Relaxed structures from a DFT study of Ti on Pt's site in free-standing monolayer 1T-PtSe2

They can include metastable forms and reference structures, such as a clean host or a free molecule. Learned potentials proposed many of the starting structures, and made any amorphous part.

A slab (Pt24Se50Ti, charge +2), relaxed in r2SCAN+rVV10:
75
Lattice="18.4222 0 0 -9.2111 15.9541 0 0 0 19" pbc="T T F"
Se 9.184 13.672 7.945
Se 16.561 0.998 8.028
Se 0.041 4.245 8.105
Se 14.775 4.224 8.145
Se 1.722 1.037 8.248
Se 9.184 1.042 8.181
Se 12.944 1.02 8.17
Se 5.426 1.06 8.233
Se 7.35 4.232 8.18
Se 11.063 4.224 8.169
Se 3.685 4.282 8.184
Se -1.831 7.436 8.162
Se 9.227 7.433 8.151
Se 12.917 7.445 8.182
Se 1.854 7.467 8.167
Se 5.537 7.463 8.17
Se -0.014 10.638 8.188
Se 3.67 10.648 8.198
Se -3.696 10.656 8.192
Se 7.37 10.664 8.169
Se 11.062 10.659 8.17
Se -1.883 13.828 8.197
Se 1.832 13.81 8.191
Se 5.511 13.801 8.169
Se -5.582 13.878 8.217
Pt -1.767 3.105 9.401
Pt 7.322 0.002 9.519
Pt 1.848 3.2 9.501
Pt 5.497 3.201 9.534
Pt 9.206 3.174 9.501
Pt 12.931 3.165 9.474
Pt -3.659 6.342 9.483
Pt 0.025 6.361 9.468
Pt 3.702 6.41 9.501
Pt 7.38 6.374 9.483
Pt 11.068 6.362 9.488
Pt -1.854 9.559 9.5
Pt 1.831 9.578 9.518
Pt 5.537 9.589 9.5
Pt 9.218 9.564 9.472
Pt 12.889 9.578 9.51
Pt -3.723 12.78 9.528
Pt -0.023 12.765 9.513
Pt 3.675 12.764 9.528
Pt 7.376 12.774 9.5
Pt 11 12.785 9.505
Ti 8.989 15.568 9.501
Pt 5.572 15.918 9.497
Pt 1.851 15.951 9.492
Pt 3.574 0.021 9.602
Se 0.038 2.009 10.756
Se 7.357 2.131 10.84
Se 11.077 2.126 10.809
Se 14.81 2.105 10.785
Se -1.793 5.229 10.769
Se 1.867 5.332 10.817
Se 5.541 5.338 10.834
Se 9.221 5.306 10.813
Se 12.918 5.283 10.804
Se -3.689 8.475 10.82
Se -0.008 8.481 10.821
Se 3.696 8.527 10.83
Se 7.388 8.502 10.802
Se 11.044 8.492 10.81
Se -5.588 11.719 10.831
Se -1.872 11.692 10.832
Se 1.824 11.707 10.849
Se 5.552 11.714 10.83
Se 9.197 11.673 10.831
Se -0.01 14.909 10.819
Se 3.7 14.908 10.831
Se 3.657 2.158 10.898
Se -3.729 14.907 10.857
Se -7.416 14.841 10.974
Se 7.248 14.788 11.055

A slab (Pt24Se50Ti, charge +2, net moment 2 μB), relaxed in r2SCAN+rVV10:
75
Lattice="18.4222 0 0 -9.2111 15.9541 0 0 0 19" pbc="T T F"
Se 9.251 13.646 7.928
Se 1.837 1.007 8.093
Se -0.035 4.254 8.134
Se 5.45 1.018 8.186
Se 9.198 1.038 8.173
Se 12.938 1.047 8.205
Se 3.648 4.238 8.152
Se 7.334 4.223 8.168
Se 11.039 4.228 8.17
Se 14.725 4.26 8.178
Se 1.83 7.445 8.163
Se 5.504 7.449 8.175
Se 9.191 7.426 8.152
Se 12.879 7.441 8.168
Se -1.856 7.451 8.167
Se -3.684 10.632 8.185
Se 0.002 10.633 8.181
Se 3.691 10.649 8.18
Se 7.364 10.649 8.159
Se 11.054 10.648 8.165
Se -5.522 13.802 8.177
Se -1.852 13.802 8.187
Se 1.857 13.818 8.187
Se 5.552 13.857 8.191
Se 16.671 1.016 8.288
Pt 1.795 3.141 9.441
Pt 5.486 3.165 9.489
Pt 9.191 3.17 9.5
Pt 12.893 3.191 9.511
Pt 16.566 3.202 9.497
Pt -0.011 6.376 9.481
Pt 3.668 6.363 9.488
Pt 7.35 6.362 9.489
Pt 11.037 6.365 9.49
Pt 14.723 6.39 9.497
Pt -1.837 9.569 9.507
Pt 1.853 9.571 9.499
Pt 5.536 9.583 9.502
Pt 9.208 9.558 9.474
Pt 12.886 9.57 9.498
Pt -3.687 12.75 9.522
Pt 0.009 12.762 9.509
Pt 3.709 12.776 9.515
Pt 7.412 12.776 9.482
Pt 11.044 12.758 9.5
Ti 9.445 15.507 9.503
Pt -5.577 15.913 9.524
Pt -1.871 15.942 9.497
Pt 1.853 15.952 9.508
Pt 14.789 0.009 9.56
Se -0.019 2.017 10.713
Se 3.628 2.109 10.815
Se 7.341 2.117 10.821
Se 11.05 2.13 10.831
Se -1.852 5.325 10.815
Se 1.822 5.267 10.791
Se 5.511 5.291 10.812
Se 9.197 5.304 10.817
Se 12.883 5.324 10.828
Se -3.689 8.511 10.828
Se 0.013 8.498 10.826
Se 3.697 8.498 10.824
Se 7.38 8.494 10.81
Se 11.04 8.495 10.811
Se -5.553 11.696 10.832
Se -1.833 11.698 10.845
Se 1.867 11.703 10.833
Se 5.586 11.73 10.816
Se 9.215 11.669 10.823
Se -3.706 14.89 10.842
Se -0.005 14.904 10.822
Se 3.701 14.906 10.848
Se 14.744 2.152 10.861
Se 7.398 14.855 10.919
Se -7.253 14.754 11.072

A slab (Pt24Se50Ti, charge +2), relaxed in r2SCAN+rVV10:
75
Lattice="18.4222 0 0 -9.2111 15.9541 0 0 0 19" pbc="T T F"
Se 16.487 1.118 7.962
Se 1.774 1.024 8.098
Se 5.516 1.032 8.131
Se 9.223 1.05 8.143
Se 7.339 4.247 8.146
Se 11.047 4.259 8.128
Se 12.912 7.444 8.144
Se 5.519 7.451 8.144
Se 9.203 7.477 8.148
Se -3.663 10.62 8.123
Se 0.02 10.626 8.149
Se 11.075 10.661 8.135
Se -5.517 13.821 8.06
Se -1.818 13.817 8.122
Se 9.214 13.911 8.107
Se 12.931 1.045 8.157
Se -0.003 4.214 8.175
Se 3.619 4.178 8.168
Se 14.77 4.234 8.155
Se -1.818 7.426 8.161
Se 1.836 7.424 8.153
Se 3.702 10.653 8.155
Se 7.404 10.732 8.173
Se 1.873 13.816 8.162
Se 5.563 13.85 8.177
Pt -7.38 12.834 9.41
Pt -3.69 12.767 9.417
Pt -5.595 15.93 9.405
Pt 14.772 0.02 9.503
Pt 1.79 3.112 9.529
Pt 5.5 3.147 9.469
Pt 9.198 3.191 9.457
Pt 12.888 3.195 9.456
Pt 16.578 3.154 9.502
Pt 3.678 6.346 9.464
Pt -3.674 6.369 9.476
Pt 0.01 6.357 9.497
Pt 7.362 6.386 9.468
Pt 11.047 6.393 9.458
Pt -5.518 9.584 9.458
Pt -1.83 9.566 9.469
Pt 1.859 9.563 9.472
Pt 5.555 9.597 9.466
Pt 9.236 9.617 9.474
Pt 0.012 12.757 9.469
Pt 3.712 12.768 9.498
Pt 7.413 12.848 9.535
Pt -1.849 15.942 9.455
Pt 1.86 15.952 9.477
Ti 18.097 0.195 9.6
Se 3.656 2.062 10.811
Se 7.358 2.116 10.786
Se 11.045 2.141 10.782
Se 14.708 2.145 10.826
Se -1.845 5.283 10.811
Se 1.854 5.283 10.81
Se 5.524 5.29 10.786
Se 9.205 5.322 10.783
Se 12.88 5.318 10.781
Se -3.686 8.509 10.789
Se 0.011 8.502 10.803
Se 3.715 8.492 10.775
Se 7.391 8.525 10.788
Se 11.059 8.523 10.789
Se -5.547 11.742 10.754
Se -1.859 11.71 10.774
Se 1.854 11.695 10.803
Se 5.563 11.708 10.814
Se 9.255 11.757 10.816
Se -3.733 14.889 10.751
Se -0.001 14.894 10.788
Se 3.714 14.911 10.813
Se -7.479 14.955 10.789
Se -0.044 2.23 11.037
Se 7.263 14.881 11.038

A slab (Pt24Se50Ti), relaxed in r2SCAN+rVV10:
75
Lattice="18.4222 0 0 -9.2111 15.9541 0 0 0 19" pbc="T T F"
Se 1.884 1.086 8.041
Se 9.224 13.732 7.966
Se 0.003 4.241 8.149
Se 3.687 4.261 8.141
Se 7.369 4.25 8.149
Se 9.218 7.449 8.146
Se 7.37 10.646 8.14
Se 5.48 1.045 8.168
Se 16.633 1.017 8.168
Se 9.204 1.058 8.154
Se 12.919 1.051 8.162
Se 11.065 4.249 8.156
Se 14.76 4.238 8.161
Se -1.835 7.443 8.16
Se 1.847 7.444 8.158
Se 5.526 7.454 8.159
Se 12.902 7.453 8.156
Se -3.682 10.647 8.165
Se 0.002 10.635 8.165
Se 3.689 10.638 8.159
Se 11.054 10.68 8.159
Se -5.53 13.834 8.163
Se -1.852 13.82 8.167
Se 1.846 13.821 8.163
Se 5.534 13.835 8.151
Pt 7.351 0 9.479
Pt 11.061 -0.001 9.477
Pt -1.811 3.15 9.479
Pt 1.844 3.174 9.454
Pt 5.522 3.187 9.47
Pt 9.215 3.188 9.475
Pt 12.912 3.181 9.481
Pt -3.675 6.371 9.477
Pt 0.004 6.37 9.477
Pt 3.685 6.377 9.48
Pt 7.373 6.382 9.471
Pt 11.061 6.38 9.475
Pt -5.533 9.587 9.479
Pt -1.842 9.57 9.484
Pt 1.846 9.572 9.484
Pt 5.538 9.586 9.479
Pt 9.216 9.581 9.465
Pt -7.386 12.798 9.485
Pt -3.693 12.768 9.496
Pt 0 12.764 9.486
Pt 3.695 12.768 9.482
Pt 7.389 12.781 9.452
Ti -8.979 15.721 9.477
Pt 5.559 15.946 9.489
Pt -5.564 15.951 9.498
Se 0.029 2.084 10.803
Se 3.675 2.133 10.801
Se 7.366 2.128 10.798
Se 11.06 2.125 10.799
Se 14.761 2.115 10.801
Se -1.836 5.3 10.798
Se 1.843 5.289 10.791
Se 5.534 5.311 10.793
Se 9.217 5.317 10.794
Se 12.903 5.313 10.798
Se -3.692 8.509 10.8
Se 0.002 8.501 10.804
Se 3.694 8.512 10.806
Se 7.384 8.513 10.791
Se 11.051 8.513 10.795
Se -5.557 11.717 10.807
Se -1.846 11.701 10.814
Se 1.849 11.703 10.807
Se 5.564 11.728 10.788
Se 9.205 11.706 10.796
Se -3.707 14.905 10.813
Se -0.007 14.899 10.799
Se 3.689 14.894 10.807
Se 7.381 14.883 10.847
Se -7.268 14.823 11.034

A slab (Pt24Se50Ti, charge +1, net moment 1 μB), relaxed in r2SCAN+rVV10:
75
Lattice="18.4222 0 0 -9.2111 15.9541 0 0 0 19" pbc="T T F"
Se 9.177 13.666 7.939
Se 16.567 1.017 8.066
Se 14.763 4.237 8.148
Se 0.026 4.253 8.132
Se 9.219 7.439 8.147
Se 9.203 1.046 8.172
Se 12.947 1.025 8.176
Se 5.465 1.054 8.205
Se 7.361 4.241 8.165
Se 11.067 4.233 8.159
Se 3.683 4.27 8.175
Se -1.834 7.444 8.168
Se 12.913 7.448 8.172
Se 1.846 7.46 8.171
Se 5.53 7.458 8.165
Se -3.692 10.648 8.184
Se -0.008 10.639 8.188
Se 3.675 10.645 8.188
Se 11.057 10.649 8.158
Se 7.365 10.664 8.167
Se -1.867 13.823 8.192
Se 1.841 13.81 8.189
Se 5.516 13.81 8.172
Se -5.561 13.858 8.194
Se 1.743 1.027 8.259
Pt -1.799 3.136 9.431
Pt 7.342 0.002 9.506
Pt 1.846 3.198 9.493
Pt 5.513 3.196 9.505
Pt 9.212 3.181 9.487
Pt 12.92 3.172 9.474
Pt -3.669 6.359 9.483
Pt 0.011 6.372 9.482
Pt 3.693 6.397 9.494
Pt 7.375 6.378 9.479
Pt 11.063 6.37 9.477
Pt -1.851 9.569 9.501
Pt 1.836 9.576 9.51
Pt 5.534 9.584 9.496
Pt 9.211 9.567 9.471
Pt 12.887 9.58 9.498
Pt -3.713 12.774 9.515
Pt -0.014 12.766 9.511
Pt 3.682 12.761 9.52
Pt 7.376 12.774 9.498
Pt 11.01 12.775 9.484
Ti 8.972 15.548 9.5
Pt 1.855 15.95 9.491
Pt 5.563 15.925 9.507
Pt 3.613 0.01 9.556
Se 0.018 2.025 10.729
Se 7.363 2.134 10.819
Se 11.068 2.126 10.805
Se 14.783 2.115 10.796
Se -1.818 5.259 10.782
Se 1.856 5.324 10.812
Se 5.537 5.329 10.818
Se 9.218 5.312 10.8
Se 12.905 5.295 10.796
Se -3.694 8.492 10.817
Se -0.006 8.494 10.823
Se 3.694 8.517 10.824
Se 7.381 8.504 10.802
Se 11.041 8.498 10.801
Se -5.584 11.722 10.813
Se -1.866 11.7 10.829
Se 1.833 11.704 10.842
Se 5.552 11.709 10.827
Se 9.204 11.678 10.821
Se -3.713 14.904 10.84
Se -0.005 14.907 10.816
Se 3.698 14.902 10.831
Se 3.67 2.15 10.854
Se -7.404 14.852 10.921
Se 7.243 14.78 11.061

A slab (Pt24Se50Ti, charge +1, net moment 1 μB), relaxed in r2SCAN+rVV10:
75
Lattice="18.4222 0 0 -9.2111 15.9541 0 0 0 19" pbc="T T F"
Se 9.246 13.667 7.937
Se 1.85 1.018 8.079
Se -0.029 4.257 8.139
Se 5.472 1.028 8.186
Se 9.216 1.051 8.182
Se 12.953 1.059 8.214
Se 3.656 4.241 8.156
Se 7.352 4.236 8.17
Se 11.058 4.244 8.176
Se 14.736 4.272 8.185
Se 1.832 7.447 8.175
Se 9.2 7.44 8.155
Se -1.849 7.463 8.177
Se 5.507 7.452 8.18
Se 12.889 7.459 8.173
Se -3.678 10.647 8.193
Se 0.005 10.643 8.193
Se 3.69 10.652 8.189
Se 7.364 10.654 8.162
Se 11.055 10.665 8.17
Se -5.516 13.813 8.177
Se -1.843 13.814 8.196
Se 1.864 13.827 8.199
Se 5.558 13.863 8.198
Se 16.674 1.029 8.269
Pt 1.796 3.141 9.44
Pt 7.353 -0.001 9.5
Pt 11.076 0.005 9.514
Pt -1.849 3.201 9.501
Pt 5.499 3.175 9.484
Pt 9.206 3.184 9.498
Pt 12.906 3.199 9.515
Pt -3.696 6.4 9.502
Pt -0.014 6.377 9.489
Pt 3.667 6.364 9.49
Pt 7.356 6.374 9.486
Pt 11.045 6.381 9.488
Pt -5.536 9.587 9.501
Pt -1.839 9.579 9.515
Pt 1.849 9.573 9.506
Pt 5.534 9.584 9.503
Pt 9.209 9.571 9.476
Pt -7.377 12.775 9.5
Pt -3.684 12.763 9.526
Pt 0.012 12.769 9.517
Pt 3.71 12.778 9.519
Pt 7.41 12.781 9.486
Ti -8.975 15.543 9.501
Pt -5.565 15.926 9.515
Pt 14.804 0.014 9.563
Se -0.017 2.025 10.732
Se 3.636 2.117 10.804
Se 7.351 2.129 10.815
Se 11.056 2.136 10.829
Se -1.859 5.327 10.818
Se 1.816 5.265 10.79
Se 5.514 5.299 10.805
Se 9.201 5.316 10.81
Se 12.883 5.332 10.827
Se -3.695 8.521 10.83
Se 0.004 8.499 10.828
Se 3.692 8.498 10.823
Se 7.379 8.503 10.807
Se 11.039 8.508 10.809
Se -5.555 11.711 10.831
Se -1.835 11.706 10.848
Se 1.865 11.704 10.834
Se 5.584 11.729 10.817
Se 9.216 11.682 10.823
Se -3.7 14.903 10.839
Se 0.002 14.91 10.824
Se 3.71 14.907 10.847
Se 14.75 2.152 10.864
Se 7.403 14.859 10.924
Se -7.249 14.778 11.063

A slab (Pt24Se50Ti), relaxed in HSE06:
75
Lattice="18.4601 0 0 -9.23 15.9869 0 0 0 19" pbc="T T F"
Se 9.24 13.768 7.995
Se 1.883 1.084 8.072
Se 5.491 1.046 8.188
Se 16.658 1.025 8.188
Se 9.222 1.057 8.176
Se 12.944 1.053 8.185
Se 14.787 4.249 8.183
Se 0.002 4.251 8.177
Se 3.692 4.267 8.164
Se 7.383 4.258 8.167
Se 11.086 4.257 8.175
Se -1.84 7.458 8.185
Se 1.848 7.459 8.183
Se 5.535 7.469 8.179
Se 9.235 7.463 8.164
Se 12.928 7.47 8.178
Se -3.69 10.668 8.19
Se 0.001 10.656 8.19
Se 3.694 10.66 8.183
Se 7.385 10.669 8.162
Se 11.076 10.702 8.179
Se -1.857 13.846 8.192
Se 1.849 13.847 8.187
Se -5.541 13.86 8.189
Se 5.542 13.861 8.178
Pt 7.366 -0.001 9.48
Pt -1.82 3.161 9.483
Pt 1.846 3.18 9.459
Pt 5.533 3.193 9.469
Pt 9.232 3.194 9.472
Pt 12.936 3.188 9.48
Pt -3.685 6.386 9.479
Pt 0.003 6.383 9.482
Pt 3.692 6.389 9.48
Pt 7.387 6.395 9.468
Pt 11.081 6.393 9.471
Pt -5.545 9.607 9.48
Pt -1.847 9.59 9.488
Pt 1.849 9.591 9.487
Pt 5.547 9.604 9.479
Pt 9.233 9.6 9.463
Pt -7.399 12.818 9.487
Pt -3.701 12.793 9.5
Pt -0.001 12.789 9.49
Pt 3.7 12.793 9.486
Pt 7.401 12.804 9.457
Ti -9.034 15.77 9.485
Pt -5.569 15.983 9.501
Pt 1.852 15.985 9.478
Pt 5.566 15.978 9.494
Se 0.024 2.097 10.791
Se 3.686 2.137 10.781
Se 7.381 2.132 10.775
Se 11.079 2.129 10.775
Se 14.786 2.121 10.781
Se -1.842 5.313 10.78
Se 1.847 5.301 10.772
Se 5.545 5.321 10.769
Se 9.234 5.327 10.768
Se 12.926 5.324 10.775
Se -3.702 8.527 10.78
Se 0.001 8.519 10.786
Se 3.701 8.528 10.784
Se 7.398 8.528 10.767
Se 11.071 8.529 10.772
Se -5.57 11.741 10.789
Se -1.85 11.723 10.796
Se 1.851 11.725 10.789
Se 5.574 11.749 10.77
Se 9.224 11.726 10.775
Se -3.714 14.933 10.796
Se -0.008 14.929 10.779
Se 3.693 14.923 10.789
Se 7.383 14.906 10.841
Se -7.295 14.86 11.005

A slab (Pt24Se50Ti, charge -1, net moment 1 μB), relaxed in r2SCAN+rVV10:
75
Lattice="18.4222 0 0 -9.2111 15.9541 0 0 0 19" pbc="T T F"
Se 1.922 1.125 8.005
Se 9.197 13.726 8.007
Se 16.624 1.039 8.124
Se 5.488 1.053 8.14
Se 9.208 1.061 8.126
Se 12.916 1.055 8.13
Se 7.377 4.249 8.126
Se 11.066 4.247 8.132
Se 14.755 4.241 8.13
Se 0.001 4.256 8.122
Se 3.699 4.272 8.12
Se -1.84 7.445 8.125
Se 1.848 7.446 8.131
Se 5.535 7.44 8.126
Se 9.22 7.441 8.127
Se 12.896 7.45 8.126
Se -3.694 10.648 8.128
Se -0.004 10.639 8.128
Se 3.688 10.631 8.132
Se 7.361 10.614 8.121
Se 11.043 10.674 8.141
Se -5.551 13.841 8.141
Se -1.857 13.829 8.129
Se 1.843 13.825 8.125
Se 5.527 13.825 8.122
Pt -1.812 3.163 9.448
Pt 1.855 3.203 9.434
Pt 5.525 3.191 9.448
Pt -3.676 6.374 9.447
Pt 0.004 6.376 9.449
Pt -1.848 9.577 9.448
Pt 9.211 9.574 9.448
Pt 7.365 12.746 9.435
Pt -0.006 12.767 9.449
Pt 3.691 12.763 9.449
Ti -8.956 15.808 9.431
Pt 5.567 15.942 9.449
Pt 1.853 15.951 9.448
Pt 3.654 0.003 9.472
Pt 7.353 0.002 9.45
Pt 9.22 3.185 9.453
Pt 12.916 3.179 9.454
Pt 3.688 6.386 9.456
Pt 7.376 6.377 9.451
Pt 11.063 6.376 9.453
Pt -5.536 9.585 9.45
Pt 1.839 9.575 9.453
Pt 5.525 9.567 9.457
Pt -3.694 12.769 9.461
Pt 11.036 12.787 9.473
Se 0.041 2.145 10.793
Se 3.686 2.135 10.777
Se 7.37 2.125 10.775
Se 11.066 2.118 10.774
Se 14.77 2.109 10.766
Se -1.835 5.309 10.768
Se 1.843 5.336 10.785
Se 5.532 5.315 10.771
Se 9.221 5.312 10.776
Se 12.91 5.311 10.774
Se -3.69 8.511 10.769
Se -0.005 8.511 10.773
Se 3.675 8.514 10.787
Se 7.374 8.505 10.772
Se 11.056 8.509 10.775
Se -5.545 11.709 10.781
Se -1.844 11.701 10.782
Se 1.838 11.703 10.774
Se 5.512 11.689 10.786
Se 9.206 11.695 10.778
Se 7.375 14.846 10.793
Se -3.703 14.902 10.781
Se -0.005 14.894 10.769
Se 3.696 14.889 10.768
Se -7.253 14.823 10.995

A slab (Pt24Se50Ti, charge -2), relaxed in r2SCAN+rVV10:
75
Lattice="18.4222 0 0 -9.2111 15.9541 0 0 0 19" pbc="T T F"
Se 1.898 1.094 7.967
Se 9.211 13.765 7.972
Se 16.642 1.029 8.145
Se 9.205 1.06 8.138
Se 12.917 1.054 8.146
Se 11.061 4.249 8.138
Se 14.757 4.241 8.145
Se -0.01 4.262 8.124
Se 3.689 4.264 8.142
Se 7.367 4.251 8.149
Se -1.838 7.441 8.142
Se 9.212 7.448 8.148
Se 1.846 7.451 8.149
Se 12.896 7.453 8.137
Se -3.702 10.649 8.125
Se 3.682 10.631 8.149
Se 7.362 10.627 8.139
Se -1.859 13.837 8.126
Se 1.847 13.826 8.143
Se 5.514 13.833 8.123
Se -5.584 13.863 8.149
Se 5.468 1.057 8.168
Se 5.535 7.44 8.15
Se -0.01 10.642 8.162
Se 11.031 10.69 8.166
Pt 1.859 3.186 9.445
Pt 7.378 12.752 9.443
Ti -8.889 15.774 9.405
Pt 3.621 0.016 9.484
Pt 7.349 0.001 9.46
Pt -1.808 3.157 9.458
Pt 5.516 3.195 9.472
Pt 9.222 3.183 9.467
Pt 12.914 3.181 9.466
Pt -3.677 6.377 9.462
Pt 0.005 6.373 9.461
Pt 3.686 6.381 9.475
Pt 7.372 6.38 9.475
Pt 11.066 6.376 9.466
Pt -5.537 9.589 9.459
Pt -1.856 9.582 9.469
Pt 1.835 9.577 9.475
Pt 5.528 9.571 9.474
Pt 9.202 9.58 9.47
Pt -3.673 12.757 9.464
Pt -0.014 12.771 9.47
Pt 3.696 12.764 9.462
Pt 11.011 12.813 9.482
Pt 5.575 15.942 9.458
Pt 1.85 15.951 9.463
Se 0.044 2.112 10.78
Se 3.689 2.129 10.809
Se 7.375 2.121 10.791
Se 11.065 2.119 10.79
Se 14.776 2.105 10.779
Se -1.831 5.305 10.78
Se 1.838 5.348 10.804
Se 5.532 5.317 10.801
Se 9.226 5.31 10.789
Se 12.908 5.313 10.789
Se -3.699 8.518 10.78
Se 0.012 8.49 10.802
Se 3.673 8.515 10.804
Se 7.372 8.505 10.799
Se 11.061 8.508 10.789
Se -5.536 11.719 10.774
Se -1.838 11.7 10.818
Se 1.863 11.701 10.802
Se 5.5 11.688 10.804
Se 9.211 11.697 10.803
Se -3.704 14.888 10.776
Se -0.015 14.899 10.781
Se 3.702 14.888 10.781
Se 7.406 14.861 10.779
Se -7.273 14.837 11.033

A slab (Pt24Se50Ti, charge -2, net moment 2 μB), relaxed in r2SCAN+rVV10:
75
Lattice="18.4222 0 0 -9.2111 15.9541 0 0 0 19" pbc="T T F"
Se 1.917 1.112 7.984
Se 9.206 13.735 7.988
Se 16.631 1.033 8.122
Se 5.507 1.072 8.111
Se 9.208 1.061 8.106
Se 12.913 1.057 8.114
Se 7.376 4.23 8.093
Se 11.071 4.244 8.107
Se 14.753 4.242 8.116
Se -0.006 4.254 8.103
Se 3.697 4.273 8.103
Se -1.846 7.446 8.103
Se 1.845 7.448 8.112
Se 5.538 7.44 8.119
Se 9.236 7.451 8.092
Se 12.897 7.451 8.108
Se -3.696 10.639 8.1
Se -0.004 10.638 8.108
Se 3.685 10.632 8.114
Se 7.359 10.615 8.108
Se 11.036 10.656 8.119
Se -5.542 13.829 8.086
Se -1.851 13.834 8.097
Se 1.84 13.829 8.104
Se 5.524 13.83 8.105
Pt 7.351 0.003 9.425
Pt -1.81 3.159 9.437
Pt 1.852 3.199 9.411
Pt 5.528 3.199 9.426
Pt 9.22 3.188 9.43
Pt 12.915 3.179 9.439
Pt -3.676 6.375 9.431
Pt 0.001 6.376 9.431
Pt 3.685 6.386 9.439
Pt 7.375 6.38 9.432
Pt 11.061 6.375 9.431
Pt -1.85 9.576 9.427
Pt 1.838 9.574 9.435
Pt 5.523 9.569 9.442
Pt 9.202 9.564 9.43
Pt 12.884 9.587 9.429
Pt 7.367 12.749 9.416
Pt -7.379 12.812 9.449
Pt -3.695 12.77 9.426
Pt -0.008 12.768 9.426
Pt 3.691 12.765 9.432
Ti -8.922 15.787 9.434
Pt -5.576 15.938 9.445
Pt 1.852 15.95 9.431
Pt 5.568 15.942 9.438
Se 7.368 2.128 10.749
Se 9.213 5.316 10.746
Se -3.69 8.514 10.75
Se -5.55 11.722 10.744
Se -3.716 14.902 10.739
Se -0.009 14.892 10.748
Se 0.044 2.136 10.773
Se 3.687 2.145 10.754
Se 11.063 2.12 10.757
Se 14.767 2.11 10.757
Se -1.832 5.309 10.754
Se 1.844 5.33 10.766
Se 5.51 5.304 10.766
Se 12.906 5.312 10.758
Se -0.005 8.51 10.757
Se 3.672 8.515 10.772
Se 7.369 8.528 10.772
Se 11.052 8.508 10.752
Se -1.848 11.703 10.758
Se 1.838 11.705 10.756
Se 5.514 11.692 10.77
Se 9.2 11.689 10.758
Se 7.382 14.849 10.775
Se 3.697 14.886 10.756
Se -7.276 14.83 11.016

A slab (Pt24Se50Ti, charge +2), relaxed in HSE06:
75
Lattice="18.4601 0 0 -9.23 15.9869 0 0 0 19" pbc="T T F"
Se 9.148 13.601 7.919
Se 16.598 0.926 8.075
Se 0.083 4.324 8.119
Se 9.264 7.442 8.142
Se 9.207 1.042 8.207
Se 12.979 1.003 8.201
Se 11.118 4.225 8.173
Se 14.839 4.224 8.162
Se 3.73 4.347 8.2
Se 7.393 4.254 8.174
Se -1.815 7.48 8.196
Se 1.866 7.523 8.2
Se 5.562 7.491 8.174
Se 12.972 7.46 8.188
Se -3.699 10.695 8.222
Se -0.014 10.684 8.238
Se 3.671 10.675 8.23
Se 7.372 10.659 8.172
Se 11.088 10.664 8.166
Se 1.827 13.837 8.237
Se 5.496 13.805 8.202
Se -1.893 13.869 8.241
Se 5.423 1.072 8.27
Se -5.608 13.932 8.256
Se 1.582 1.053 8.514
Pt -1.749 3.116 9.367
Pt 7.335 0.019 9.529
Pt 5.546 3.24 9.513
Pt 9.248 3.191 9.483
Pt 12.976 3.167 9.462
Pt 1.924 3.332 9.501
Pt -3.651 6.362 9.471
Pt 0.033 6.423 9.487
Pt 7.415 6.399 9.461
Pt 11.11 6.374 9.459
Pt 3.733 6.466 9.5
Pt -5.541 9.594 9.496
Pt -1.861 9.605 9.517
Pt 1.835 9.621 9.54
Pt 5.545 9.605 9.501
Pt 9.237 9.569 9.451
Pt -3.745 12.821 9.538
Pt -0.035 12.809 9.541
Pt 3.668 12.784 9.55
Pt 7.362 12.751 9.5
Pt 11.009 12.779 9.484
Ti 8.883 15.386 9.5
Pt 5.562 15.923 9.515
Pt 1.849 15.985 9.504
Pt 3.574 0.044 9.633
Se 0.12 1.896 10.488
Se 14.869 2.108 10.743
Se -1.783 5.233 10.73
Se 11.111 2.144 10.778
Se 7.385 2.168 10.804
Se 9.259 5.33 10.763
Se 12.957 5.295 10.759
Se 1.899 5.403 10.8
Se 5.582 5.377 10.801
Se -3.701 8.494 10.793
Se -0.013 8.529 10.826
Se 7.41 8.517 10.771
Se 11.07 8.501 10.763
Se 3.707 8.563 10.827
Se -5.621 11.742 10.799
Se -1.9 11.741 10.827
Se 5.545 11.714 10.829
Se 9.208 11.663 10.798
Se 3.691 14.934 10.834
Se -3.761 14.963 10.838
Se -0.026 14.964 10.812
Se 3.704 2.233 10.881
Se 1.813 11.744 10.858
Se -7.496 14.837 10.924
Se 7.203 14.723 11.081

A slab (Pt24Se50Ti, charge +1, net moment 1 μB), relaxed in HSE06:
75
Lattice="18.4601 0 0 -9.23 15.9869 0 0 0 19" pbc="T T F"
Se 9.271 13.694 7.945
Se 1.859 1.024 8.118
Se 5.483 1.034 8.21
Se 9.229 1.055 8.2
Se 12.968 1.063 8.227
Se -0.025 4.278 8.173
Se 3.668 4.258 8.176
Se 7.367 4.251 8.179
Se 11.079 4.26 8.184
Se 14.77 4.286 8.206
Se -1.85 7.486 8.204
Se 1.834 7.472 8.201
Se 5.517 7.475 8.192
Se 9.222 7.462 8.163
Se 12.92 7.483 8.19
Se -3.683 10.676 8.22
Se 0.003 10.671 8.224
Se 3.692 10.678 8.209
Se 7.38 10.679 8.17
Se 11.082 10.694 8.185
Se -5.522 13.848 8.208
Se -1.849 13.846 8.226
Se 1.86 13.858 8.223
Se 5.558 13.889 8.213
Se 16.716 1.023 8.325
Pt 1.816 3.164 9.448
Pt 7.369 0.003 9.504
Pt 11.091 0.01 9.511
Pt -1.856 3.218 9.501
Pt 5.516 3.19 9.48
Pt 9.223 3.198 9.486
Pt 12.924 3.212 9.503
Pt -3.704 6.419 9.5
Pt -0.01 6.402 9.497
Pt 3.679 6.388 9.488
Pt 7.373 6.394 9.472
Pt 11.067 6.401 9.477
Pt -5.547 9.611 9.5
Pt -1.844 9.605 9.523
Pt 1.852 9.6 9.512
Pt 5.546 9.609 9.494
Pt 9.229 9.595 9.465
Pt -7.389 12.801 9.5
Pt -3.691 12.794 9.535
Pt 0.009 12.8 9.526
Pt 3.713 12.806 9.519
Pt 7.42 12.804 9.473
Ti -8.982 15.555 9.501
Pt -5.565 15.965 9.528
Pt 14.815 0.011 9.553
Se -0.011 2.024 10.676
Se 3.657 2.133 10.787
Se 7.37 2.143 10.789
Se 11.075 2.15 10.798
Se 14.77 2.162 10.829
Se -1.863 5.342 10.796
Se 1.83 5.29 10.773
Se 5.532 5.32 10.775
Se 9.22 5.334 10.775
Se 12.905 5.347 10.796
Se -3.707 8.542 10.81
Se 0.004 8.525 10.816
Se 3.705 8.524 10.799
Se 7.396 8.526 10.772
Se 11.059 8.53 10.78
Se -5.569 11.738 10.814
Se -1.84 11.734 10.836
Se 1.868 11.734 10.819
Se 9.232 11.707 10.792
Se 5.596 11.757 10.789
Se -3.704 14.937 10.829
Se 0.001 14.948 10.807
Se 3.71 14.941 10.824
Se 7.414 14.889 10.886
Se -7.262 14.806 11.055
